Relaxed point defects in Al2HfO5 (Cmcm)

Each is one defect in a periodic cell, named by the atoms that it adds and removes. Nearby atoms may have rearranged, and its site needn't be the most stable one. Unless it was free, the lattice is the bulk crystal's, which may come from another functional.

Ni in place of one Al atom (Al19Hf10NiO50, charge -1, atomic moments summing to 2 μB), loosely relaxed in r2SCAN:
80
Lattice="0 -9.5151 0 0 0 10.2164 -9.086 -4.7576 0" pbc="T T T"
Al -3.666 -8.227 0.417
Al -5.422 -3.47 0.416
Al -7.267 -8.218 0.496
Ni 0 -8.183 0.525
Al -1.819 -3.459 0.498
O -5.435 -7.699 0.647
O 0.001 -2.99 0.622
O -3.653 -2.942 0.646
O -7.133 -12.393 0.662
O -1.954 -7.636 0.662
O -3.663 -9.896 1.135
O -5.425 -5.139 1.134
O -7.26 -9.895 1.169
O -1.825 -5.138 1.169
O 0.001 -0.482 1.176
O -7.26 -7.401 2.54
O -1.828 -2.644 2.535
Hf -7.252 -11.319 2.561
Hf -3.627 -11.29 2.559
Hf -1.835 -6.561 2.561
Hf -5.456 -6.532 2.559
Hf -0.004 -1.814 2.565
O -5.425 -12.126 2.71
O -3.661 -7.369 2.708
O -0.001 -7.355 2.712
O -3.615 -9.896 3.948
O -5.471 -5.138 3.949
O -7.259 -9.908 3.96
O -1.828 -5.15 3.959
O 0 -0.4 3.954
O -7.26 -12.47 4.502
O -5.483 -7.704 4.488
O -1.826 -7.712 4.501
O -0.001 -2.973 4.478
O -3.603 -2.946 4.488
Al -7.276 -8.228 4.63
Al -3.646 -8.191 4.589
Al 0 -8.2 4.598
Al -1.81 -3.471 4.631
Al -5.441 -3.433 4.589
Al -7.275 -10.835 5.598
Al -3.616 -10.811 5.595
Al -5.469 -6.053 5.595
Al -1.812 -6.077 5.597
Al 0 -1.288 5.601
O -5.435 -11.31 5.738
O -7.284 -6.562 5.746
O -3.65 -6.553 5.739
O -0.001 -6.557 5.747
O -1.803 -1.806 5.747
O -3.649 -9.12 6.24
O -0.001 -9.114 6.241
O -5.437 -4.362 6.24
O -7.272 -9.141 6.267
O -1.815 -4.384 6.268
O -7.261 -11.658 7.629
Hf -3.642 -7.711 7.626
O -9.085 -6.92 7.636
O -5.47 -6.88 7.623
O -1.824 -6.903 7.632
Hf -5.449 -2.953 7.625
O -3.616 -2.124 7.622
Hf -9.082 -12.5 7.687
Hf -7.272 -7.741 7.66
Hf -1.811 -2.983 7.661
O 0 -9.198 8.979
O -3.636 -9.132 9.025
O -5.45 -4.375 9.024
O -7.216 -9.128 9.071
O -1.869 -4.37 9.072
O -5.417 -11.309 9.511
O -3.669 -6.551 9.511
O 0 -6.473 9.514
O -7.26 -6.579 9.581
O -1.826 -1.821 9.582
Al -7.261 -10.818 9.743
Al -3.628 -10.81 9.712
Al -5.457 -6.053 9.711
Al -1.826 -6.06 9.744
Al 0 -1.296 9.757

Ni in place of one Al atom (Al19Hf10NiO50, charge +1), loosely relaxed in r2SCAN:
80
Lattice="0 -9.5151 0 0 0 10.2164 -9.086 -4.7576 0" pbc="T T T"
Al -7.309 -8.24 0.407
Al -5.375 -3.513 0.396
Ni -9.074 -12.89 0.526
Al -3.702 -8.218 0.535
Al -1.804 -3.472 0.47
O -7.18 -12.473 0.567
O -5.538 -7.719 0.616
O -1.83 -7.725 0.56
O -3.601 -2.955 0.68
O -0.007 -2.92 0.702
O -7.218 -9.91 1.094
O -5.485 -5.158 1.099
O -1.828 -5.148 1.13
O -3.641 -9.905 1.204
O -0.005 -0.354 1.205
O 0 -7.351 2.292
O -3.627 -7.374 2.367
Hf -7.26 -11.291 2.494
Hf -5.45 -6.541 2.508
Hf -1.825 -6.534 2.51
Hf -3.637 -11.303 2.613
Hf -9.085 -6.522 2.644
O -5.461 -12.133 2.665
O -7.269 -7.352 2.69
O -1.811 -2.615 2.651
O -7.312 -9.882 3.884
O -5.416 -5.13 3.899
O -1.807 -5.14 3.924
O -3.625 -9.902 4.002
O -0.006 -0.373 4.041
O -7.368 -12.44 4.426
O -5.376 -7.695 4.441
O -1.792 -7.691 4.442
O -9.076 -7.698 4.499
O -3.646 -2.95 4.505
Al -7.241 -8.179 4.555
Al -5.479 -3.431 4.556
Al -1.816 -3.43 4.596
Al -3.615 -8.25 4.708
Al -0.016 -8.253 4.762
Al -7.294 -10.778 5.493
Al -5.421 -6.038 5.514
Al -1.822 -6.025 5.543
Al -3.641 -10.852 5.649
O -5.527 -11.332 5.714
O -7.209 -6.567 5.727
Al -9.077 -6.092 5.676
O -1.813 -1.801 5.734
O -3.606 -6.579 5.789
O -0.016 -6.571 5.822
O -7.244 -9.125 6.201
O -5.499 -4.373 6.203
O -1.81 -4.374 6.239
O -3.624 -9.144 6.316
O -9.084 -13.897 6.376
O -9.084 -6.887 7.541
O -3.64 -2.161 7.517
Hf -7.272 -7.739 7.613
Hf -5.452 -2.991 7.611
Hf -1.814 -2.975 7.628
Hf -9.083 -12.436 7.715
Hf -3.633 -7.745 7.723
O -7.259 -11.655 7.831
O -5.451 -6.923 7.786
O -1.819 -6.88 7.826
O -7.331 -9.149 9.009
O -5.387 -4.405 8.999
O -3.661 -9.147 9.106
O -1.79 -4.367 9.052
O -0.002 -9.093 9.152
O -7.338 -6.569 9.545
O -5.372 -11.354 9.567
O -3.658 -6.586 9.639
O -1.81 -1.807 9.561
O -9.072 -11.317 9.664
Al -7.194 -10.842 9.665
Al -5.488 -6.099 9.671
Al -1.858 -6.07 9.692
Al -3.611 -10.801 9.809
Al -0.012 -1.282 9.817

Ni in place of one Al atom (Al19Hf10NiO50, charge +3), loosely relaxed in r2SCAN:
80
Lattice="0 -9.5151 0 0 0 10.2164 -9.086 -4.7576 0" pbc="T T T"
Al -7.351 -8.182 0.448
Al -5.338 -3.484 0.428
Ni -8.948 -12.883 0.507
O -7.156 -12.403 0.527
Al -3.873 -8.276 0.534
Al -1.807 -3.462 0.484
O -5.568 -7.676 0.58
O -3.56 -2.948 0.698
O -0.057 -2.82 0.701
O -1.507 -8.808 0.886
O -7.243 -9.867 1.085
O -1.775 -5.204 1.076
O -5.484 -5.144 1.097
O -3.776 -9.926 1.224
O -0.486 -0.279 1.168
O -3.548 -7.345 2.199
O 0 -7.281 2.223
Hf -7.239 -11.246 2.485
Hf -5.41 -6.532 2.496
O -5.458 -12.147 2.576
Hf -3.646 -11.31 2.643
O -7.254 -7.326 2.59
Hf -1.805 -6.458 2.59
O -1.825 -2.661 2.694
Hf -0.014 -1.853 2.708
O -7.285 -9.848 3.881
O -5.392 -5.113 3.876
O -3.627 -9.893 4.019
O -9.054 -5.119 3.991
O -1.831 -5.133 3.984
O -7.365 -12.424 4.37
O -5.347 -7.678 4.393
O -9.042 -7.695 4.478
O -1.793 -7.678 4.462
O -3.671 -2.935 4.524
Al -7.19 -8.177 4.583
Al -5.506 -3.427 4.571
Al -1.84 -3.419 4.619
Al 0 -8.235 4.74
Al -3.599 -8.259 4.756
Al -7.289 -10.752 5.48
Al -5.401 -6.008 5.473
O -5.558 -11.333 5.715
Al -3.671 -10.85 5.657
O -7.183 -6.573 5.739
Al -9.041 -6.056 5.656
Al -1.822 -6.026 5.651
O -1.774 -1.787 5.716
O -9.066 -11.318 5.808
O -3.635 -6.58 5.819
O -7.216 -9.105 6.216
O -5.536 -4.374 6.205
O -9.061 -13.884 6.349
O -3.621 -9.15 6.345
O -1.793 -4.34 6.259
O -3.669 -2.156 7.45
Hf -7.243 -7.726 7.634
Hf -5.462 -2.998 7.62
Hf -1.834 -2.891 7.588
Hf -9.061 -12.427 7.682
Hf -3.608 -7.757 7.744
O -9.064 -6.809 7.651
O -1.799 -6.798 7.707
O -7.268 -11.629 7.884
O -5.416 -6.946 7.944
O -7.397 -9.111 9.029
O -5.296 -4.402 9.019
O -1.776 -4.262 9.032
O -8.94 -13.843 9.141
O -3.668 -9.162 9.126
O -1.856 -1.758 9.491
O -5.351 -11.35 9.559
O -7.361 -6.524 9.588
Al -1.832 -5.915 9.55
Al -0.059 -1.339 9.562
Al -7.162 -10.795 9.658
O -3.42 -6.741 9.733
O -0.103 -6.618 9.669
Al -5.527 -6.075 9.681
Al -3.62 -10.809 9.826

Ni in place of one Al atom (Al19Hf10NiO50, charge -3), loosely relaxed in r2SCAN:
80
Lattice="0 -9.5151 0 0 0 10.2164 -9.086 -4.7576 0" pbc="T T T"
Al -3.705 -8.28 0.359
Al -5.441 -3.485 0.369
Al -1.833 -3.478 0.511
O -0.007 -3.007 0.543
Al -7.237 -8.17 0.566
O -5.367 -7.674 0.695
O -3.703 -2.957 0.669
O -7.044 -12.31 0.753
O -2.125 -7.713 0.949
O -0.162 -0.467 1.033
O -3.76 -9.93 1.124
O -5.371 -5.13 1.12
O -1.741 -5.176 1.16
O -7.273 -9.843 1.255
O -7.285 -7.3 2.346
O -1.816 -2.625 2.436
Hf -0.02 -1.716 2.441
Hf -7.267 -11.35 2.588
Hf -3.625 -11.284 2.575
Hf -1.819 -6.576 2.611
Hf -5.468 -6.497 2.564
O -5.398 -12.094 2.849
O -9.084 -12.04 2.882
O -3.7 -7.27 2.912
O -9.057 -5.107 3.881
O -7.24 -9.908 4.008
O -3.575 -9.878 3.955
O -5.526 -5.114 3.955
O -1.843 -5.112 3.977
O -9.053 -7.693 4.431
O -7.232 -12.482 4.533
O -5.594 -7.692 4.5
O -1.846 -7.703 4.533
O -3.52 -2.926 4.51
Al -3.667 -8.156 4.605
Al 0 -8.128 4.607
Al -5.414 -3.403 4.593
Al -7.316 -8.276 4.734
Al -1.756 -3.464 4.67
Al -9.063 -5.962 5.497
Al -7.269 -10.88 5.644
Al -3.574 -10.809 5.62
Al -5.5 -6.052 5.593
Al -1.811 -6.072 5.611
O -9.077 -11.269 5.688
O -5.385 -11.303 5.712
O -3.723 -6.554 5.713
O -7.329 -6.548 5.845
O -1.715 -1.786 5.782
O -3.643 -9.113 6.239
O -0.03 -9.077 6.192
O -5.395 -4.371 6.227
O -7.283 -9.161 6.339
O -1.771 -4.357 6.274
O -1.836 -6.798 7.337
O -7.253 -11.741 7.409
O -3.605 -2.132 7.541
Hf -3.551 -7.711 7.642
Hf -5.449 -2.956 7.594
Hf -7.217 -7.774 7.747
Hf -0.056 -7.701 7.724
O -5.418 -6.894 7.68
Hf -1.811 -3.01 7.702
O -9.061 -7.06 7.907
O -8.9 -14.075 8.814
O -3.814 -9.185 8.998
O -5.428 -4.396 9
O -1.959 -4.398 9.086
O -7.032 -9.112 9.159
O -8.961 -10.973 9.309
O -5.441 -11.352 9.438
O -3.59 -6.589 9.496
O -7.183 -6.586 9.637
O -1.907 -1.851 9.576
Al -3.678 -10.836 9.714
Al -9.052 -6.127 9.669
Al -5.391 -6.069 9.696
Al -1.697 -6.104 9.748
Al -7.252 -10.782 9.875
Ni -0.992 -8.514 9.99

Ni in place of one Al atom (Al19Hf10NiO50, charge -2, atomic moments summing to 1.1 μB), loosely relaxed in r2SCAN:
80
Lattice="0 -9.5151 0 0 0 10.2164 -9.086 -4.7576 0" pbc="T T T"
Al -3.655 -8.238 0.373
Al -5.438 -3.481 0.372
Al -7.283 -8.187 0.55
Ni -0.002 -8.006 0.589
O -5.41 -7.696 0.616
Al -1.811 -3.43 0.55
O -3.684 -2.939 0.617
O -7.11 -12.374 0.685
O -1.982 -7.616 0.685
O -0.003 -2.959 0.655
O -3.686 -9.903 1.089
O -5.409 -5.146 1.089
O -7.274 -9.876 1.214
O -1.817 -5.119 1.214
O -0.003 -0.395 1.259
O -7.261 -7.365 2.443
O -1.832 -2.606 2.442
Hf -3.649 -11.29 2.515
Hf -5.442 -6.532 2.515
Hf -7.322 -11.361 2.572
Hf -1.772 -6.603 2.572
Hf -0.004 -1.78 2.593
O -5.446 -12.108 2.751
O -3.647 -7.351 2.75
O -0.004 -7.323 3.072
O -3.612 -9.884 3.899
O -5.48 -5.126 3.899
O -7.254 -9.933 3.991
O -1.84 -5.174 3.991
O -0.002 -0.427 4.02
O -5.514 -7.711 4.434
O -3.579 -2.952 4.434
O -0.003 -2.994 4.497
O -7.216 -12.496 4.582
Al -3.672 -8.178 4.567
O -1.878 -7.739 4.581
Al -5.421 -3.42 4.566
Al -7.272 -8.273 4.683
Al -0.004 -8.207 4.685
Al -1.821 -3.514 4.683
Al -3.609 -10.786 5.51
Al -5.484 -6.028 5.51
Al -7.274 -10.88 5.638
Al -1.82 -6.121 5.636
O -5.369 -11.317 5.748
O -3.725 -6.558 5.75
Al -0.003 -1.324 5.668
O -7.239 -6.579 5.76
O -0.005 -6.559 5.78
O -1.853 -1.821 5.76
O -3.702 -9.128 6.215
O -5.391 -4.371 6.214
O -7.228 -9.165 6.307
O -0.004 -9.135 6.267
O -1.867 -4.407 6.308
O -7.258 -11.707 7.536
O -1.837 -6.947 7.539
O -0.003 -2.226 7.464
Hf -3.654 -7.716 7.603
Hf -5.439 -2.958 7.603
Hf -7.279 -7.754 7.696
Hf -0.005 -7.777 7.732
Hf -1.814 -2.996 7.697
O -5.482 -6.9 7.79
O -3.612 -2.142 7.789
O -0.005 -9.297 8.893
O -3.618 -9.139 8.994
O -5.477 -4.381 8.994
O -7.246 -9.118 9.114
O -1.847 -4.36 9.115
O -5.468 -11.297 9.49
O -3.626 -6.539 9.49
O -0.003 -6.429 9.468
Al -3.639 -10.836 9.649
O -7.301 -6.572 9.609
Al -5.455 -6.079 9.649
O -1.794 -1.815 9.61
Al -7.274 -10.789 9.813
Al -1.82 -6.032 9.813
Al -0.004 -1.225 9.882

Ni in place of one Al atom (Al19Hf10NiO50, atomic moments summing to 1 μB), loosely relaxed in r2SCAN:
80
Lattice="0 -9.5151 0 0 0 10.2164 -9.086 -4.7576 0" pbc="T T T"
Ni -9.072 -12.922 0.442
Al -7.299 -8.245 0.425
Al -5.399 -3.494 0.421
Al -3.671 -8.202 0.542
Al -1.811 -3.481 0.46
O -7.18 -12.454 0.623
O -5.518 -7.722 0.624
O -1.835 -7.702 0.621
O -3.612 -2.959 0.682
O -0.011 -2.939 0.667
O -7.263 -9.917 1.114
O -5.479 -5.155 1.114
O -1.794 -5.151 1.136
O -0.004 -0.373 1.146
O -3.639 -9.902 1.201
O -3.645 -7.375 2.408
Hf -7.266 -11.31 2.529
Hf -5.454 -6.538 2.523
Hf -1.824 -6.548 2.534
Hf -3.634 -11.295 2.613
O -1.815 -2.613 2.64
Hf 0 -1.767 2.583
O -5.446 -12.133 2.663
O -7.269 -7.364 2.651
O -0.005 -7.338 2.735
O -7.252 -9.88 3.902
O -5.412 -5.132 3.92
O -1.861 -5.129 3.925
O -3.641 -9.899 4.008
O 0 -0.372 3.959
O -7.272 -12.448 4.486
O -9.074 -7.699 4.477
O -5.396 -7.689 4.457
O -1.873 -7.687 4.483
O -3.641 -2.941 4.512
Al -7.249 -8.183 4.564
Al -0.009 -8.181 4.578
Al -5.461 -3.432 4.583
Al -1.814 -3.428 4.592
Al -3.636 -8.242 4.714
Al -7.276 -10.792 5.514
Al -5.432 -6.033 5.543
Al -1.833 -6.035 5.541
Al -9.077 -6.054 5.613
Al -3.636 -10.84 5.657
O -7.224 -6.558 5.726
O -1.807 -1.797 5.726
O -5.488 -11.307 5.759
O -3.635 -6.557 5.82
O -0.016 -6.549 5.759
O -7.252 -9.125 6.212
O -0.004 -9.103 6.231
O -5.471 -4.366 6.231
O -1.807 -4.374 6.236
O -3.639 -9.137 6.325
O -3.627 -2.154 7.547
Hf -9.084 -12.502 7.65
Hf -7.271 -7.741 7.62
O -9.083 -6.901 7.55
Hf -5.449 -2.975 7.63
Hf -1.812 -2.981 7.626
Hf -3.634 -7.729 7.722
O -7.268 -11.666 7.799
O -5.459 -6.913 7.773
O -1.811 -6.899 7.807
O -7.31 -9.155 9.019
O -0.004 -9.194 8.968
O -5.412 -4.392 9.022
O -1.802 -4.384 9.045
O -3.642 -9.135 9.112
O -9.07 -11.336 9.629
O -5.379 -11.339 9.564
O -7.32 -6.587 9.554
O -3.66 -6.572 9.626
O -1.821 -1.829 9.561
Al -7.219 -10.853 9.683
Al -5.485 -6.092 9.682
Al -1.838 -6.089 9.704
Al -3.611 -10.799 9.799
Al -0.011 -1.289 9.756

Ni in place of one Al atom (Al19Hf10NiO50, charge +2, atomic moments summing to 0.9 μB), loosely relaxed in r2SCAN:
80
Lattice="0 -9.5151 0 0 0 10.2164 -9.086 -4.7576 0" pbc="T T T"
Al -7.306 -8.231 0.423
Al -1.781 -3.47 0.442
Ni -9.084 -12.902 0.505
O -7.242 -12.459 0.544
Al -3.737 -8.218 0.546
O -1.825 -7.714 0.539
Al -5.36 -3.469 0.526
O -5.547 -7.703 0.642
O -9.082 -7.659 0.707
O -3.554 -2.951 0.659
O -7.256 -9.899 1.105
O -1.826 -5.144 1.113
O -3.602 -9.904 1.18
O -9.082 -5.098 1.181
O -5.496 -5.147 1.165
O -0.001 -7.36 2.29
O -5.461 -12.138 2.428
O -3.626 -7.371 2.371
Hf -7.264 -11.277 2.5
Hf -1.823 -6.524 2.507
Hf -3.635 -11.297 2.589
Hf -5.451 -6.536 2.573
O -7.268 -7.351 2.714
Hf -9.082 -6.531 2.655
O -1.813 -2.602 2.693
O -7.28 -9.883 3.901
O -1.813 -5.127 3.908
O -3.647 -9.89 3.986
O -5.416 -5.133 3.967
O -0.002 -0.366 4.031
O -7.319 -12.439 4.423
O -1.778 -7.682 4.427
O -5.373 -7.695 4.473
O -3.695 -2.935 4.484
O 0 -2.935 4.506
Al -7.243 -8.172 4.568
Al -1.835 -3.415 4.573
Al -3.602 -8.237 4.7
Al 0.001 -8.245 4.744
Al -5.483 -3.469 4.664
Al -7.272 -10.769 5.514
Al -1.813 -6.011 5.523
Al -3.664 -10.832 5.633
Al -5.42 -6.057 5.602
O -7.227 -6.559 5.729
Al -9.082 -6.084 5.674
O -1.846 -1.798 5.733
O -5.51 -11.333 5.767
O -3.578 -6.58 5.785
O -0.002 -6.566 5.807
O -7.25 -9.117 6.214
O -1.833 -4.36 6.222
O -3.61 -9.141 6.313
O -5.482 -4.378 6.286
O 0 -9.128 6.365
O -9.085 -6.866 7.55
Hf -7.27 -7.721 7.61
Hf -1.812 -2.963 7.617
O -3.64 -2.129 7.649
Hf -9.079 -12.418 7.691
Hf -3.631 -7.728 7.701
O -5.441 -6.888 7.687
Hf -5.453 -2.984 7.687
O -7.26 -11.633 7.839
O -1.818 -6.868 7.837
O -7.324 -9.124 9.019
O -1.766 -4.364 9.032
O -9.083 -13.84 9.138
O -3.674 -9.132 9.102
O -5.385 -4.368 9.087
O -7.313 -6.548 9.54
O -9.084 -11.314 9.649
O -5.398 -11.327 9.633
O -3.677 -6.584 9.641
O -1.776 -1.796 9.554
Al -7.217 -10.817 9.67
Al -5.493 -6.052 9.737
Al -1.863 -6.061 9.669
Al -3.591 -10.816 9.755
Al -9.084 -6.044 9.785
